Relaxed structures from a DFT study of Al(CH3CH(CH2)CH3)3Cl adsorbed on Al/Ni-terminated NiAl(110)

They can include metastable forms and reference structures, such as a clean host or a free molecule. Learned potentials proposed many of the starting structures, and made any amorphous part.

A slab (Al57C12ClH27Ni56), relaxed in rev-vdW-DF2 with the first 56 atoms held:
153
Lattice="14.112 0 0 -4.704 11.6418 0 0 0 27.5" pbc="T T F"
Ni 0 0 6
Ni 7.056 0 6
Al 4.704 0.832 6
Al 11.76 0.832 6
Ni 2.352 1.663 6
Ni 9.408 1.663 6
Al 0 2.495 6
Al 7.056 2.495 6
Ni 4.704 3.326 6
Ni 11.76 3.326 6
Al 2.352 4.158 6
Al 9.408 4.158 6
Ni 0 4.989 6
Ni 7.056 4.989 6
Al -2.352 5.821 6
Al 4.704 5.821 6
Ni 2.352 6.652 6
Ni 9.408 6.652 6
Al 0 7.484 6
Al 7.056 7.484 6
Ni -2.352 8.316 6
Ni 4.704 8.316 6
Al 2.352 9.147 6
Al 9.408 9.147 6
Ni 0 9.979 6
Ni 7.056 9.979 6
Al -2.352 10.81 6
Al 4.704 10.81 6
Ni 3.528 0 8.037
Ni 10.584 0 8.037
Al 1.176 0.832 8.037
Al 8.232 0.832 8.037
Ni 5.88 1.663 8.037
Ni 12.936 1.663 8.037
Al 3.528 2.495 8.037
Al 10.584 2.495 8.037
Ni 1.176 3.326 8.037
Ni 8.232 3.326 8.037
Al -1.176 4.158 8.037
Al 5.88 4.158 8.037
Ni 3.528 4.989 8.037
Ni 10.584 4.989 8.037
Al 1.176 5.821 8.037
Al 8.232 5.821 8.037
Ni -1.176 6.652 8.037
Ni 5.88 6.652 8.037
Al 3.528 7.484 8.037
Al 10.584 7.484 8.037
Ni 1.176 8.316 8.037
Ni 8.232 8.316 8.037
Al -1.176 9.147 8.037
Al 5.88 9.147 8.037
Ni -3.528 9.979 8.037
Ni 3.528 9.979 8.037
Al 1.176 10.81 8.037
Al 8.232 10.81 8.037
Ni 7.065 0.008 10.034
Ni 2.354 1.648 10.03
Ni 9.407 1.663 10.044
Ni 4.712 3.33 10.03
Ni 11.75 3.316 10.028
Ni 7.061 4.993 10.044
Ni 9.409 6.652 10.043
Ni -2.364 8.312 10.024
Ni 4.709 8.322 10.031
Ni 7.057 9.977 10.043
Ni 9.405 11.636 10.047
Al 4.706 0.837 10.071
Al 11.758 0.826 10.07
Al -0.008 2.485 10.054
Al 7.061 2.499 10.069
Al 2.358 4.151 10.078
Al 9.406 4.156 10.071
Ni 0.014 4.995 10.098
Al 4.71 5.828 10.062
Al 11.752 5.81 10.053
Ni 2.341 6.649 10.088
Al 0.003 7.49 10.091
Al 7.061 7.487 10.068
Al 2.354 9.146 10.076
Al 9.405 9.144 10.073
Ni 0.007 9.977 10.06
Al -2.355 10.804 10.068
Al 4.711 10.815 10.064
Ni 10.585 -0.001 11.997
Ni 12.937 1.648 11.99
Ni 5.889 1.685 11.991
Ni 1.155 3.284 11.959
Ni 8.236 3.328 11.999
Ni 3.554 4.999 11.979
Ni 10.581 4.987 11.99
Ni -1.217 6.628 11.959
Ni 5.902 6.653 11.988
Ni 1.197 8.336 12.036
Ni 8.23 8.313 11.998
Ni -3.538 9.974 11.996
Ni 3.546 9.996 11.98
Ni -1.179 11.632 11.986
Al 1.18 0.819 12.204
Al 8.237 0.839 12.203
Al 3.528 2.494 12.187
Al 10.584 2.491 12.204
Al -1.209 4.123 12.168
Al 5.887 4.159 12.195
Al 8.241 5.819 12.204
Al 3.571 7.495 12.174
Al 10.577 7.482 12.212
Al -1.204 9.139 12.163
Al 5.884 9.148 12.206
Al 8.227 10.803 12.205
Al 1.189 10.851 12.165
Al 1.184 5.802 12.305
H 1.398 8.426 14.001
H 0.827 10.801 14.39
Cl 0.808 5.446 14.596
H -0.264 8.468 14.736
H 3.785 5.224 14.762
H 6.009 6.359 14.923
C 0.801 8.694 14.934
H 3.175 10.12 14.991
H 3.887 7.671 15.141
C 1.01 10.154 15.299
H 6.102 4.67 15.492
C 4.131 5.606 15.749
C 5.661 5.661 15.703
C 2.442 10.453 15.745
H -1.048 10.487 15.945
H 2.588 11.532 15.909
H -1.54 6.724 15.986
C 3.521 7.004 15.952
Al 1.536 7.187 16.086
C -0.023 10.638 16.319
H 4.815 0.067 16.534
H 4.126 3.617 16.654
H 6.065 6.01 16.668
H 2.674 9.934 16.691
H -0.467 4.496 16.804
H 2.576 4.474 16.805
C 3.668 4.607 16.813
H 3.95 7.442 16.878
C -1.779 6.962 17.037
H -1.784 8.058 17.143
H 11.311 6.6 17.232
H 0.076 10.085 17.267
C -0.775 4.787 17.821
H 3.958 4.952 17.82
C 0.646 6.897 17.846
H 12.332 4.373 17.995
C -0.772 6.309 17.989
H 0.651 7.918 18.283
H -0.083 4.308 18.531
H 1.347 6.316 18.475
H -1.123 6.515 19.02

A slab (Al57C12ClH27Ni56), relaxed in rev-vdW-DF2 with the first 56 atoms held:
153
Lattice="14.112 0 0 -4.704 11.6418 0 0 0 27.5" pbc="T T F"
Ni 0 0 6
Ni 7.056 0 6
Al 4.704 0.832 6
Al 11.76 0.832 6
Ni 2.352 1.663 6
Ni 9.408 1.663 6
Al 0 2.495 6
Al 7.056 2.495 6
Ni 4.704 3.326 6
Ni 11.76 3.326 6
Al 2.352 4.158 6
Al 9.408 4.158 6
Ni 0 4.989 6
Ni 7.056 4.989 6
Al -2.352 5.821 6
Al 4.704 5.821 6
Ni 2.352 6.652 6
Ni 9.408 6.652 6
Al 0 7.484 6
Al 7.056 7.484 6
Ni -2.352 8.316 6
Ni 4.704 8.316 6
Al 2.352 9.147 6
Al 9.408 9.147 6
Ni 0 9.979 6
Ni 7.056 9.979 6
Al -2.352 10.81 6
Al 4.704 10.81 6
Ni 3.528 0 8.037
Ni 10.584 0 8.037
Al 1.176 0.832 8.037
Al 8.232 0.832 8.037
Ni 5.88 1.663 8.037
Ni 12.936 1.663 8.037
Al 3.528 2.495 8.037
Al 10.584 2.495 8.037
Ni 1.176 3.326 8.037
Ni 8.232 3.326 8.037
Al -1.176 4.158 8.037
Al 5.88 4.158 8.037
Ni 3.528 4.989 8.037
Ni 10.584 4.989 8.037
Al 1.176 5.821 8.037
Al 8.232 5.821 8.037
Ni -1.176 6.652 8.037
Ni 5.88 6.652 8.037
Al 3.528 7.484 8.037
Al 10.584 7.484 8.037
Ni 1.176 8.316 8.037
Ni 8.232 8.316 8.037
Al -1.176 9.147 8.037
Al 5.88 9.147 8.037
Ni -3.528 9.979 8.037
Ni 3.528 9.979 8.037
Al 1.176 10.81 8.037
Al 8.232 10.81 8.037
Ni 0.007 0.001 10.038
Ni 2.352 1.664 10.046
Ni 9.414 1.658 10.049
Al 7.039 2.485 10.042
Ni 4.693 3.322 10.029
Ni 11.763 3.321 10.048
Ni 0.006 4.992 10.039
Al -2.338 5.834 10.042
Ni 2.351 6.651 10.043
Ni -2.343 8.325 10.029
Ni 4.695 8.313 10.032
Ni 0 9.979 10.043
Ni 7.058 9.98 10.024
Ni 2.346 11.636 10.041
Al 4.699 0.828 10.073
Al 11.763 0.831 10.068
Al 0.007 2.498 10.065
Al 2.351 4.157 10.071
Al 9.409 4.156 10.088
Ni 7.077 5.003 10.096
Al 4.703 5.816 10.066
Ni 9.387 6.638 10.096
Al 0.005 7.487 10.072
Al 7.053 7.487 10.081
Al 2.347 9.144 10.073
Al 9.413 9.149 10.066
Al -2.348 10.814 10.072
Al 4.698 10.804 10.064
Ni 8.188 3.28 11.943
Ni 10.643 5.016 11.943
Ni 3.527 0.001 12.002
Ni 10.579 0.001 11.97
Ni 5.881 1.657 11.99
Ni 12.94 1.671 11.974
Ni 1.181 3.324 11.996
Ni 3.518 4.993 11.992
Ni 5.873 6.649 11.988
Ni -1.172 6.653 11.988
Ni 1.172 8.316 12.002
Ni 8.238 8.324 11.985
Ni -3.529 9.993 11.992
Ni 3.524 9.971 11.994
Al 1.174 0.837 12.203
Al 8.223 0.812 12.181
Al 3.529 2.495 12.205
Al 5.845 4.141 12.154
Al -1.155 4.161 12.183
Al 1.175 5.823 12.203
Al 3.523 7.484 12.193
Al 10.611 7.513 12.151
Al -1.177 9.15 12.203
Al 5.877 9.155 12.168
Al 1.172 10.807 12.202
Al 8.227 10.82 12.185
Al 10.576 2.508 12.277
Al 8.234 5.82 12.469
H 8.1 4.41 14.527
C 8.504 5.445 14.54
H 9.616 5.476 14.523
H 5.994 6.743 14.531
H 8.127 8.247 14.526
Cl 10.588 2.464 14.798
H 7.295 2.399 14.984
H 11.799 5.485 14.96
H -0.029 4.74 15.498
C 6.334 6.336 15.501
C 8.4 7.792 15.495
H 2.508 11.635 15.5
H 5.94 5.31 15.581
C 7.858 6.367 15.59
H -0.655 7.193 15.618
H 9.499 7.818 15.571
H 5.136 1.428 15.688
H 8.805 0.631 15.969
H -1.181 3.483 16.006
C -2.001 5.519 16.027
C 7.181 2.107 16.051
Al 9.547 3.96 16.148
H -2.289 7.689 16.116
C 7.728 0.684 16.187
H 5.248 3.128 16.201
C -0.856 4.517 16.192
C 5.678 2.124 16.348
C -1.497 6.943 16.285
H 5.88 6.943 16.299
H 7.985 8.425 16.294
H 8.116 6.006 16.61
C 7.961 3.1 16.949
C 10.907 5.157 16.932
H 7.571 0.315 17.214
H -0.454 4.567 17.218
H 10.375 6.079 17.232
H 7.291 3.92 17.268
H -1.153 7.048 17.327
H 5.488 1.827 17.392
H 8.254 2.594 17.888
H 11.277 4.723 17.88

A slab (Al57C12ClH27Ni56), relaxed in rev-vdW-DF2 with the first 56 atoms held:
153
Lattice="14.112 0 0 -4.704 11.6418 0 0 0 27.5" pbc="T T F"
Ni 0 0 6
Ni 7.056 0 6
Al 4.704 0.832 6
Al 11.76 0.832 6
Ni 2.352 1.663 6
Ni 9.408 1.663 6
Al 0 2.495 6
Al 7.056 2.495 6
Ni 4.704 3.326 6
Ni 11.76 3.326 6
Al 2.352 4.158 6
Al 9.408 4.158 6
Ni 0 4.989 6
Ni 7.056 4.989 6
Al -2.352 5.821 6
Al 4.704 5.821 6
Ni 2.352 6.652 6
Ni 9.408 6.652 6
Al 0 7.484 6
Al 7.056 7.484 6
Ni -2.352 8.316 6
Ni 4.704 8.316 6
Al 2.352 9.147 6
Al 9.408 9.147 6
Ni 0 9.979 6
Ni 7.056 9.979 6
Al -2.352 10.81 6
Al 4.704 10.81 6
Ni 3.528 0 8.037
Ni 10.584 0 8.037
Al 1.176 0.832 8.037
Al 8.232 0.832 8.037
Ni 5.88 1.663 8.037
Ni 12.936 1.663 8.037
Al 3.528 2.495 8.037
Al 10.584 2.495 8.037
Ni 1.176 3.326 8.037
Ni 8.232 3.326 8.037
Al -1.176 4.158 8.037
Al 5.88 4.158 8.037
Ni 3.528 4.989 8.037
Ni 10.584 4.989 8.037
Al 1.176 5.821 8.037
Al 8.232 5.821 8.037
Ni -1.176 6.652 8.037
Ni 5.88 6.652 8.037
Al 3.528 7.484 8.037
Al 10.584 7.484 8.037
Ni 1.176 8.316 8.037
Ni 8.232 8.316 8.037
Al -1.176 9.147 8.037
Al 5.88 9.147 8.037
Ni -3.528 9.979 8.037
Ni 3.528 9.979 8.037
Al 1.176 10.81 8.037
Al 8.232 10.81 8.037
Ni 2.337 1.649 10.023
Ni 9.417 1.671 10.031
Ni 11.758 3.322 10.046
Al 9.423 4.169 10.049
Ni -0.009 4.982 10.043
Ni 7.068 4.997 10.04
Ni 2.351 6.65 10.043
Ni 9.404 6.655 10.047
Ni -2.358 8.307 10.035
Ni 4.706 8.324 10.048
Ni 7.061 9.982 10.046
Ni -4.704 11.639 10.042
Ni 7.048 0.015 10.075
Al 4.706 0.838 10.097
Al 11.763 0.831 10.07
Al -0.007 2.489 10.067
Al 7.054 2.498 10.083
Ni 4.715 3.334 10.084
Al 2.343 4.158 10.062
Al 4.706 5.836 10.066
Al 11.757 5.818 10.069
Al -0.004 7.477 10.067
Al 7.057 7.49 10.074
Al 2.354 9.147 10.067
Al 9.406 9.145 10.071
Ni -0.007 9.982 10.063
Al -2.357 10.803 10.07
Al 4.707 10.814 10.069
Ni 12.933 1.66 11.999
Ni 1.145 3.323 11.988
Ni 8.289 3.366 11.951
Ni 3.531 4.989 11.979
Ni 10.583 4.989 11.995
Ni -1.184 6.63 11.993
Ni 5.881 6.676 12.003
Ni 1.173 8.299 11.984
Ni 8.236 8.321 12.001
Ni -3.532 9.971 11.994
Ni 3.531 9.976 11.995
Ni -1.209 11.613 12.005
Ni 5.905 11.641 11.996
Ni 5.908 1.664 12.057
Al 3.464 2.5 12.107
Al 1.157 0.827 12.206
Al 8.288 0.821 12.156
Al 10.594 2.492 12.216
Al -1.188 4.152 12.208
Al 5.886 4.225 12.176
Al 1.174 5.814 12.196
Al 8.235 5.835 12.215
Al 3.524 7.483 12.207
Al 10.582 7.48 12.206
Al -1.193 9.104 12.184
Al 5.883 9.157 12.204
Al 1.186 10.771 12.176
Al 8.241 10.809 12.21
H 3.928 0.05 14.051
Cl 5.926 2.496 14.273
H -0.981 9.284 14.511
H 0.867 11.07 14.524
H 3.411 4.004 14.77
C -0.168 11.255 14.898
H 0.957 3.977 15.185
H -2.846 10.746 15.295
H 7.638 0.434 15.423
H 2.271 1.872 15.422
C -0.808 9.967 15.39
H 1.669 5.558 15.614
C 3.046 3.86 15.81
H 1.077 8.965 15.837
C 1.649 4.485 15.877
Al 4.703 1.303 16.018
C -2.186 10.217 16.003
C 3.007 2.348 16.102
H 7.753 2.921 16.218
C 0.114 9.185 16.326
H -2.675 9.27 16.279
H 9.036 0.036 16.445
C 7.938 0.131 16.442
H 4.025 5.682 16.518
H 5.045 4.23 16.635
H -0.346 8.229 16.62
H 2.808 10.775 16.633
C 4.013 4.602 16.736
H 1.232 4.395 16.895
H -2.106 10.834 16.913
H 2.588 2.202 17.12
C 8.077 2.531 17.196
H 9.177 2.479 17.185
H 0.324 9.758 17.243
C 7.465 1.156 17.477
C 5.928 1.224 17.59
H 3.714 4.475 17.79
H 7.781 3.262 17.965
H 5.573 0.31 18.113
H 5.651 2.059 18.26
H 7.862 0.827 18.458

A slab (Al57C12ClH27Ni56), relaxed in rev-vdW-DF2 with the first 56 atoms held:
153
Lattice="14.112 0 0 -4.704 11.6418 0 0 0 27.5" pbc="T T F"
Ni 0 0 6
Ni 7.056 0 6
Al 4.704 0.832 6
Al 11.76 0.832 6
Ni 2.352 1.663 6
Ni 9.408 1.663 6
Al 0 2.495 6
Al 7.056 2.495 6
Ni 4.704 3.326 6
Ni 11.76 3.326 6
Al 2.352 4.158 6
Al 9.408 4.158 6
Ni 0 4.989 6
Ni 7.056 4.989 6
Al -2.352 5.821 6
Al 4.704 5.821 6
Ni 2.352 6.652 6
Ni 9.408 6.652 6
Al 0 7.484 6
Al 7.056 7.484 6
Ni -2.352 8.316 6
Ni 4.704 8.316 6
Al 2.352 9.147 6
Al 9.408 9.147 6
Ni 0 9.979 6
Ni 7.056 9.979 6
Al -2.352 10.81 6
Al 4.704 10.81 6
Ni 3.528 0 8.037
Ni 10.584 0 8.037
Al 1.176 0.832 8.037
Al 8.232 0.832 8.037
Ni 5.88 1.663 8.037
Ni 12.936 1.663 8.037
Al 3.528 2.495 8.037
Al 10.584 2.495 8.037
Ni 1.176 3.326 8.037
Ni 8.232 3.326 8.037
Al -1.176 4.158 8.037
Al 5.88 4.158 8.037
Ni 3.528 4.989 8.037
Ni 10.584 4.989 8.037
Al 1.176 5.821 8.037
Al 8.232 5.821 8.037
Ni -1.176 6.652 8.037
Ni 5.88 6.652 8.037
Al 3.528 7.484 8.037
Al 10.584 7.484 8.037
Ni 1.176 8.316 8.037
Ni 8.232 8.316 8.037
Al -1.176 9.147 8.037
Al 5.88 9.147 8.037
Ni -3.528 9.979 8.037
Ni 3.528 9.979 8.037
Al 1.176 10.81 8.037
Al 8.232 10.81 8.037
Ni 7.056 0 10.046
Ni 2.358 1.656 10.025
Ni 9.4 1.657 10.032
Ni 4.711 3.325 10.035
Ni 7.058 4.99 10.046
Ni 9.399 6.655 10.032
Ni -2.356 8.323 10.027
Ni 4.706 8.316 10.042
Ni 0.003 9.984 10.039
Ni 7.055 9.978 10.046
Ni 9.406 11.633 10.034
Al 4.706 0.832 10.075
Al 11.752 0.827 10.059
Al -0.001 2.487 10.067
Al 7.055 2.493 10.073
Ni 11.773 3.336 10.091
Al 2.358 4.157 10.056
Al 9.401 4.151 10.058
Ni -0.002 4.989 10.1
Al 4.713 5.826 10.059
Al 11.754 5.824 10.071
Ni 2.35 6.651 10.061
Al 0.002 7.492 10.057
Al 7.056 7.486 10.073
Al 9.407 9.145 10.075
Al 2.359 9.153 10.062
Al -2.352 10.81 10.075
Al 4.704 10.809 10.072
Ni 3.526 0.003 11.996
Ni 12.922 1.64 11.967
Ni 5.881 1.663 11.998
Ni 1.186 3.33 11.955
Ni 8.228 3.329 11.991
Ni 3.548 4.988 11.955
Ni 10.556 4.978 11.963
Ni 5.881 6.649 11.993
Ni -1.164 6.666 11.959
Ni 1.179 8.335 11.965
Ni 8.233 8.313 11.998
Ni -3.53 9.979 11.995
Ni 3.526 9.981 11.994
Ni 5.883 11.634 11.993
Al 1.175 0.838 12.19
Al 8.232 0.831 12.202
Al 3.528 2.495 12.193
Al 10.558 2.473 12.178
Al 5.88 4.155 12.203
Al 8.23 5.822 12.206
Al 3.54 7.493 12.201
Al 10.589 7.481 12.192
Al -1.179 9.149 12.197
Al 5.879 9.143 12.204
Al 1.174 10.813 12.204
Al 8.233 10.805 12.205
Al -1.173 4.152 12.327
Al 1.197 5.847 12.258
H 1.555 5 14.225
H 3.018 7.033 14.444
H 0.479 6.47 14.508
Cl -1.495 4.073 14.642
C 1.279 5.828 14.928
H 0.103 1.628 14.955
H 2.296 0.463 15.311
H 3.832 4.884 15.397
C 2.507 6.619 15.357
H -1.744 6.867 15.587
H 2.144 2.907 15.687
H 1.435 8.494 15.657
H -3.781 11.033 15.691
C 1.444 0.315 15.996
C 0.505 1.527 15.986
C 3.55 5.733 16.04
Al 0.28 4.569 16.202
C 2.137 7.84 16.199
C 1.248 2.829 16.336
H 4.462 6.304 16.269
H 3.034 8.431 16.442
H 10.963 4.907 16.606
C -1.763 7.345 16.582
H -2.632 8.023 16.605
H 12.89 0.359 16.651
H -0.856 7.962 16.679
C 13.425 1.285 16.916
H 12.7 2.113 16.877
H 1.856 0.154 17.006
H 3.161 5.322 16.987
H 1.66 7.539 17.144
H 1.65 2.734 17.366
C 10.976 5.468 17.553
H 10.086 6.118 17.567
C -1.854 6.295 17.696
C -0.6 5.397 17.783
H -0.345 1.189 17.96
H 0.225 5.987 18.235
H 10.878 4.744 18.376
H -0.79 4.585 18.51
H -1.94 6.848 18.652
